Relaxed surfaces of RbK2In3O6 (P-3m1)

Miller indices refer to the conventional cell with roughly a = 3.3 Å, c = 18.6 Å. A slab's termination, or an adsorbate's site, needn't be the most stable one. Unless it was free, the lattice is the bulk crystal's, which may come from another functional.

A (10-14) slab (9 In, 6 K, 18 O and 3 Rb atoms), relaxed in r2SCAN:
36
Lattice="3.3222 0 0 0 21.877 0 0 0 21.3542" pbc="T T F"
Rb 0 15.944 7.821
K 0 1.379 7.967
K 0 8.572 7.959
O 1.661 13.516 8.014
O 1.661 6.336 8.083
O 1.661 21.021 8.089
O 1.661 3.524 8.44
In 0 5.004 8.404
O 1.661 10.712 8.426
In 0 12.192 8.374
O 1.661 18.209 8.442
In 0 19.688 8.414
O 0 4.835 10.585
O 0 12.026 10.562
O 0 19.515 10.593
In 1.661 3.371 10.677
K 1.661 6.969 10.673
In 1.661 10.57 10.667
Rb 1.661 14.309 10.677
In 1.661 18.048 10.687
K 1.661 21.65 10.682
O 0 1.907 10.769
O 0 9.103 10.762
O 0 16.593 10.792
O 1.661 3.218 12.914
In 0 8.931 12.94
O 1.661 10.41 12.912
O 1.661 17.907 12.928
In 0 1.738 12.95
In 0 16.427 12.98
O 1.661 0.406 13.272
O 1.661 7.598 13.265
O 1.661 15.103 13.34
K 0 5.363 13.387
K 0 20.046 13.395
Rb 0 12.675 13.534

A (10-14) slab with CO added as an adsorbate (1 C, 18 In, 12 K, 37 O and 6 Rb atoms), relaxed in r2SCAN with the first 42 atoms held:
74
Lattice="6.6444 0 0 0 21.877 0 0 0 21.3542" pbc="T T F"
Rb 0 15.944 6.571
Rb 3.322 15.944 6.571
K 0 1.379 6.717
K 3.322 1.379 6.717
K 0 8.572 6.709
K 3.322 8.572 6.709
O 1.661 6.336 6.833
O 4.983 6.336 6.833
O 1.661 13.516 6.764
O 4.983 13.516 6.764
O 1.661 21.021 6.839
O 4.983 21.021 6.839
In 0 12.192 7.124
In 3.322 12.192 7.124
O 1.661 3.524 7.19
O 4.983 3.524 7.19
In 0 5.004 7.154
In 3.322 5.004 7.154
O 1.661 10.712 7.176
O 4.983 10.712 7.176
O 1.661 18.209 7.192
O 4.983 18.209 7.192
In 0 19.688 7.164
In 3.322 19.688 7.164
O 0 4.835 9.335
O 3.322 4.835 9.335
O 0 12.026 9.312
O 3.322 12.026 9.312
O 0 19.515 9.343
O 3.322 19.515 9.343
In 1.661 3.371 9.427
In 4.983 3.371 9.427
K 1.661 6.969 9.423
K 4.983 6.969 9.423
In 1.661 10.57 9.417
In 4.983 10.57 9.417
Rb 1.661 14.309 9.427
Rb 4.983 14.309 9.427
In 1.661 18.048 9.437
In 4.983 18.048 9.437
K 1.661 21.65 9.432
K 4.983 21.65 9.432
O 0.001 1.905 9.518
O 3.323 1.905 9.518
O 3.32 9.094 9.498
O 6.643 9.102 9.507
O 3.32 16.604 9.515
O 6.64 16.613 9.673
In 0.002 1.747 11.7
In 3.325 1.745 11.699
O 1.662 3.219 11.663
O 4.984 3.219 11.663
In 3.317 8.894 11.672
In 6.641 8.889 11.682
O 1.659 10.367 11.664
O 4.968 10.356 11.663
In 3.361 16.534 11.688
O 1.726 17.875 11.676
O 4.97 18.058 11.695
In 6.493 16.587 11.906
O 1.665 0.414 12.023
O 4.989 0.413 12.024
O 1.659 7.56 12.004
O 4.981 7.558 12.004
O 4.853 15.169 12.011
K 3.322 5.355 12.15
K 6.644 5.353 12.15
Rb 6.573 12.504 12.163
O 1.994 14.794 12.19
K 0.026 20.115 12.166
K 3.322 20.108 12.193
Rb 3.338 12.474 12.846
C 1.074 15.131 13.089
O 0.877 14.413 14.067

A (10-14) slab with CO added as an adsorbate (1 C, 18 In, 12 K, 37 O and 6 Rb atoms), relaxed in r2SCAN with the first 42 atoms held:
74
Lattice="6.6444 0 0 0 21.877 0 0 0 21.3542" pbc="T T F"
Rb 0 15.944 6.571
Rb 3.322 15.944 6.571
K 0 1.379 6.717
K 3.322 1.379 6.717
K 0 8.572 6.709
K 3.322 8.572 6.709
O 1.661 6.336 6.833
O 4.983 6.336 6.833
O 1.661 13.516 6.764
O 4.983 13.516 6.764
O 1.661 21.021 6.839
O 4.983 21.021 6.839
In 0 12.192 7.124
In 3.322 12.192 7.124
O 1.661 3.524 7.19
O 4.983 3.524 7.19
In 0 5.004 7.154
In 3.322 5.004 7.154
O 1.661 10.712 7.176
O 4.983 10.712 7.176
O 1.661 18.209 7.192
O 4.983 18.209 7.192
In 0 19.688 7.164
In 3.322 19.688 7.164
O 0 4.835 9.335
O 3.322 4.835 9.335
O 0 12.026 9.312
O 3.322 12.026 9.312
O 0 19.515 9.343
O 3.322 19.515 9.343
In 1.661 3.371 9.427
In 4.983 3.371 9.427
K 1.661 6.969 9.423
K 4.983 6.969 9.423
In 1.661 10.57 9.417
In 4.983 10.57 9.417
Rb 1.661 14.309 9.427
Rb 4.983 14.309 9.427
In 1.661 18.048 9.437
In 4.983 18.048 9.437
K 1.661 21.65 9.432
K 4.983 21.65 9.432
O 0 1.902 9.51
O 3.323 1.899 9.506
O 3.317 9.112 9.484
O 0 16.592 9.542
O 3.323 16.591 9.542
O 6.637 9.122 9.643
In 3.354 9.041 11.649
In 0.003 1.688 11.688
In 3.321 1.693 11.682
O 1.665 3.169 11.659
O 4.983 3.158 11.66
O 1.723 10.389 11.654
O 4.96 10.567 11.677
In 0.002 16.435 11.73
In 3.324 16.433 11.73
O 1.662 17.907 11.677
O 4.984 17.906 11.677
O 4.847 7.664 11.938
In 6.484 9.101 11.865
O 1.662 0.362 12.01
O 4.983 0.362 12.01
K 6.598 5.17 12.138
O 1.95 7.312 12.087
O 1.663 15.11 12.094
O 4.988 15.107 12.095
K 0 20.034 12.16
K 3.323 20.035 12.16
Rb 0.02 12.755 12.319
Rb 3.322 12.744 12.357
K 3.404 5.195 12.456
C 1.065 7.646 13.026
O 0.892 6.92 13.999

A (10-14) slab with CO added as an adsorbate (1 C, 18 In, 12 K, 37 O and 6 Rb atoms), relaxed in r2SCAN with the first 42 atoms held:
74
Lattice="6.6444 0 0 0 21.877 0 0 0 21.3542" pbc="T T F"
Rb 0 15.944 6.571
Rb 3.322 15.944 6.571
K 0 1.379 6.717
K 3.322 1.379 6.717
K 0 8.572 6.709
K 3.322 8.572 6.709
O 1.661 6.336 6.833
O 4.983 6.336 6.833
O 1.661 13.516 6.764
O 4.983 13.516 6.764
O 1.661 21.021 6.839
O 4.983 21.021 6.839
In 0 12.192 7.124
In 3.322 12.192 7.124
O 1.661 3.524 7.19
O 4.983 3.524 7.19
In 0 5.004 7.154
In 3.322 5.004 7.154
O 1.661 10.712 7.176
O 4.983 10.712 7.176
O 1.661 18.209 7.192
O 4.983 18.209 7.192
In 0 19.688 7.164
In 3.322 19.688 7.164
O 0 4.835 9.335
O 3.322 4.835 9.335
O 0 12.026 9.312
O 3.322 12.026 9.312
O 0 19.515 9.343
O 3.322 19.515 9.343
In 1.661 3.371 9.427
In 4.983 3.371 9.427
K 1.661 6.969 9.423
K 4.983 6.969 9.423
In 1.661 10.57 9.417
In 4.983 10.57 9.417
Rb 1.661 14.309 9.427
Rb 4.983 14.309 9.427
In 1.661 18.048 9.437
In 4.983 18.048 9.437
K 1.661 21.65 9.432
K 4.983 21.65 9.432
O 0.002 1.906 9.514
O 3.324 1.906 9.515
O 3.293 9.099 9.502
O 3.315 16.597 9.548
O 6.635 16.596 9.559
O 0.057 9.142 9.664
O 4.894 10.322 11.617
In 0.003 1.729 11.696
In 3.326 1.73 11.695
O 1.67 3.207 11.661
O 4.994 3.208 11.661
In 3.428 8.825 11.664
In 3.283 16.489 11.735
O 1.649 17.96 11.674
O 4.973 17.963 11.671
O 1.97 10.825 11.812
In 6.608 16.488 11.752
In 6.578 8.836 11.882
O 1.663 0.403 12.02
O 4.984 0.403 12.019
O 5.036 7.434 12.011
O 1.788 7.6 11.951
K 0.052 5.31 12.132
O 1.604 15.181 12.138
K 3.354 5.313 12.175
Rb 6.354 12.84 12.163
O 4.916 15.194 12.152
K 3.32 20.072 12.155
K 6.642 20.072 12.154
C 1.164 10.438 12.8
Rb 3.129 13.113 13.193
O 1.15 11.079 13.859

A (10-14) slab with CO added as an adsorbate (1 C, 18 In, 12 K, 37 O and 6 Rb atoms), relaxed in r2SCAN with the first 42 atoms held:
74
Lattice="6.6444 0 0 0 21.877 0 0 0 21.3542" pbc="T T F"
Rb 0 15.944 6.571
Rb 3.322 15.944 6.571
K 0 1.379 6.717
K 3.322 1.379 6.717
K 0 8.572 6.709
K 3.322 8.572 6.709
O 1.661 6.336 6.833
O 4.983 6.336 6.833
O 1.661 13.516 6.764
O 4.983 13.516 6.764
O 1.661 21.021 6.839
O 4.983 21.021 6.839
In 0 12.192 7.124
In 3.322 12.192 7.124
O 1.661 3.524 7.19
O 4.983 3.524 7.19
In 0 5.004 7.154
In 3.322 5.004 7.154
O 1.661 10.712 7.176
O 4.983 10.712 7.176
O 1.661 18.209 7.192
O 4.983 18.209 7.192
In 0 19.688 7.164
In 3.322 19.688 7.164
O 0 4.835 9.335
O 3.322 4.835 9.335
O 0 12.026 9.312
O 3.322 12.026 9.312
O 0 19.515 9.343
O 3.322 19.515 9.343
In 1.661 3.371 9.427
In 4.983 3.371 9.427
K 1.661 6.969 9.423
K 4.983 6.969 9.423
In 1.661 10.57 9.417
In 4.983 10.57 9.417
Rb 1.661 14.309 9.427
Rb 4.983 14.309 9.427
In 1.661 18.048 9.437
In 4.983 18.048 9.437
K 1.661 21.65 9.432
K 4.983 21.65 9.432
O 3.295 1.902 9.504
O 3.318 9.107 9.515
O 6.639 9.106 9.523
O 0.002 16.593 9.538
O 3.324 16.593 9.538
O 0.049 1.946 9.674
O 4.879 3.142 11.632
In 3.417 1.627 11.666
In 3.298 8.986 11.692
In 6.626 8.995 11.706
O 1.655 10.462 11.658
O 4.976 10.462 11.656
In 0.003 16.416 11.726
In 3.326 16.417 11.725
O 1.669 17.893 11.675
O 4.993 17.895 11.675
O 1.959 3.572 11.77
In 6.564 1.639 11.896
O 5.023 0.242 12.019
O 1.773 0.405 11.959
O 1.628 7.668 12.041
K 6.47 5.57 12.105
O 4.945 7.68 12.055
O 1.663 15.097 12.088
O 4.984 15.097 12.088
K 0.047 19.991 12.139
K 3.347 19.992 12.184
Rb 3.321 12.697 12.304
Rb 6.643 12.701 12.305
C 1.152 3.247 12.79
K 3.268 5.632 12.773
O 1.174 3.939 13.81

A (10-14) slab (18 In, 12 K, 36 O and 6 Rb atoms), relaxed in r2SCAN with the first 42 atoms held:
72
Lattice="6.6444 0 0 0 21.877 0 0 0 21.3542" pbc="T T F"
Rb 0 15.944 6.571
Rb 3.322 15.944 6.571
K 0 1.379 6.717
K 3.322 1.379 6.717
K 0 8.572 6.709
K 3.322 8.572 6.709
O 1.661 6.336 6.833
O 4.983 6.336 6.833
O 1.661 13.516 6.764
O 4.983 13.516 6.764
O 1.661 21.021 6.839
O 4.983 21.021 6.839
In 0 12.192 7.124
In 3.322 12.192 7.124
O 1.661 3.524 7.19
O 4.983 3.524 7.19
In 0 5.004 7.154
In 3.322 5.004 7.154
O 1.661 10.712 7.176
O 4.983 10.712 7.176
O 1.661 18.209 7.192
O 4.983 18.209 7.192
In 0 19.688 7.164
In 3.322 19.688 7.164
O 0 4.835 9.335
O 3.322 4.835 9.335
O 0 12.026 9.312
O 3.322 12.026 9.312
O 0 19.515 9.343
O 3.322 19.515 9.343
In 1.661 3.371 9.427
In 4.983 3.371 9.427
K 1.661 6.969 9.423
K 4.983 6.969 9.423
In 1.661 10.57 9.417
In 4.983 10.57 9.417
Rb 1.661 14.309 9.427
Rb 4.983 14.309 9.427
In 1.661 18.048 9.437
In 4.983 18.048 9.437
K 1.661 21.65 9.432
K 4.983 21.65 9.432
O 0 1.907 9.517
O 3.322 1.907 9.517
O 0 9.103 9.51
O 3.322 9.103 9.51
O 0 16.593 9.54
O 3.322 16.592 9.54
In 0 1.735 11.699
In 3.322 1.735 11.699
O 1.661 3.217 11.663
O 4.983 3.217 11.663
In 0 8.929 11.688
In 3.322 8.928 11.688
O 1.661 10.408 11.661
O 4.983 10.408 11.661
In 3.321 16.424 11.729
In 6.643 16.424 11.73
O 1.66 17.905 11.677
O 4.983 17.905 11.677
O 1.661 0.404 12.02
O 4.983 0.404 12.02
O 1.661 7.595 12.012
O 4.983 7.596 12.012
K 0 5.361 12.136
K 3.322 5.361 12.136
O 1.661 15.1 12.088
O 4.982 15.1 12.088
K -0.001 20.045 12.146
K 3.322 20.044 12.146
Rb 0.001 12.673 12.277
Rb 3.323 12.673 12.293

A (10-14) slab (18 In, 12 K, 36 O and 6 Rb atoms), relaxed in HSE06+D4 with the first 42 atoms held:
72
Lattice="6.6444 0 0 0 21.877 0 0 0 21.3542" pbc="T T F"
Rb 0 15.944 6.571
Rb 3.322 15.944 6.571
K 0 1.379 6.717
K 3.322 1.379 6.717
K 0 8.572 6.709
K 3.322 8.572 6.709
O 1.661 6.336 6.833
O 4.983 6.336 6.833
O 1.661 13.516 6.764
O 4.983 13.516 6.764
O 1.661 21.021 6.839
O 4.983 21.021 6.839
In 0 12.192 7.124
In 3.322 12.192 7.124
O 1.661 3.524 7.19
O 4.983 3.524 7.19
In 0 5.004 7.154
In 3.322 5.004 7.154
O 1.661 10.712 7.176
O 4.983 10.712 7.176
O 1.661 18.209 7.192
O 4.983 18.209 7.192
In 0 19.688 7.164
In 3.322 19.688 7.164
O 0 4.835 9.335
O 3.322 4.835 9.335
O 0 12.026 9.312
O 3.322 12.026 9.312
O 0 19.515 9.343
O 3.322 19.515 9.343
In 1.661 3.371 9.427
In 4.983 3.371 9.427
K 1.661 6.969 9.423
K 4.983 6.969 9.423
In 1.661 10.57 9.417
In 4.983 10.57 9.417
Rb 1.661 14.309 9.427
Rb 4.983 14.309 9.427
In 1.661 18.048 9.437
In 4.983 18.048 9.437
K 1.661 21.65 9.432
K 4.983 21.65 9.432
O 0 1.917 9.512
O 3.322 1.917 9.512
O 0 9.113 9.505
O 3.322 9.113 9.505
O 0 16.602 9.533
O 3.322 16.602 9.533
O 1.661 3.209 11.649
O 4.983 3.209 11.649
O 1.661 10.401 11.647
O 4.983 10.401 11.647
In 0 1.737 11.677
In 3.322 1.737 11.677
In 0 8.931 11.666
In 3.322 8.931 11.666
In 0 16.425 11.705
In 3.322 16.425 11.705
O 1.661 17.896 11.663
O 4.983 17.896 11.663
O 1.661 0.42 12
O 4.983 0.42 12
O 1.661 7.612 11.992
O 4.983 7.612 11.992
K 0 5.359 12.123
K 3.322 5.359 12.123
O 1.661 15.114 12.062
O 4.983 15.114 12.062
K 0 20.043 12.131
K 3.322 20.043 12.131
Rb 0 12.667 12.264
Rb 3.322 12.667 12.264

A (10-14) slab with CO added as an adsorbate (1 C, 18 In, 12 K, 37 O and 6 Rb atoms), relaxed in HSE06+D4 with the first 42 atoms held:
74
Lattice="6.6444 0 0 0 21.877 0 0 0 21.3542" pbc="T T F"
Rb 0 15.944 6.571
Rb 3.322 15.944 6.571
K 0 1.379 6.717
K 3.322 1.379 6.717
K 0 8.572 6.709
K 3.322 8.572 6.709
O 1.661 6.336 6.833
O 4.983 6.336 6.833
O 1.661 13.516 6.764
O 4.983 13.516 6.764
O 1.661 21.021 6.839
O 4.983 21.021 6.839
In 0 12.192 7.124
In 3.322 12.192 7.124
O 1.661 3.524 7.19
O 4.983 3.524 7.19
In 0 5.004 7.154
In 3.322 5.004 7.154
O 1.661 10.712 7.176
O 4.983 10.712 7.176
O 1.661 18.209 7.192
O 4.983 18.209 7.192
In 0 19.688 7.164
In 3.322 19.688 7.164
O 0 4.835 9.335
O 3.322 4.835 9.335
O 0 12.026 9.312
O 3.322 12.026 9.312
O 0 19.515 9.343
O 3.322 19.515 9.343
In 1.661 3.371 9.427
In 4.983 3.371 9.427
K 1.661 6.969 9.423
K 4.983 6.969 9.423
In 1.661 10.57 9.417
In 4.983 10.57 9.417
Rb 1.661 14.309 9.427
Rb 4.983 14.309 9.427
In 1.661 18.048 9.437
In 4.983 18.048 9.437
K 1.661 21.65 9.432
K 4.983 21.65 9.432
O 0.001 1.915 9.513
O 3.323 1.914 9.513
O 0 9.109 9.5
O 3.322 9.104 9.494
O 3.318 16.617 9.509
O 6.638 16.624 9.669
O 1.662 3.214 11.645
O 4.983 3.214 11.645
In 3.32 8.895 11.648
O 4.976 10.349 11.643
O 1.664 10.357 11.644
In 0.002 1.749 11.675
In 3.325 1.746 11.675
In 0 8.884 11.654
In 3.356 16.544 11.667
O 1.73 17.873 11.66
O 4.973 18.058 11.68
In 6.479 16.587 11.876
O 1.664 0.429 12.002
O 4.989 0.429 12.003
O 1.662 7.572 11.981
O 4.982 7.571 11.981
O 4.837 15.188 11.981
K 0 5.352 12.133
K 3.323 5.356 12.133
Rb 6.614 12.456 12.185
O 1.99 14.8 12.171
K 0.024 20.122 12.153
K 3.324 20.11 12.177
Rb 3.376 12.512 12.778
C 1.057 15.14 13.036
O 0.853 14.45 14.027
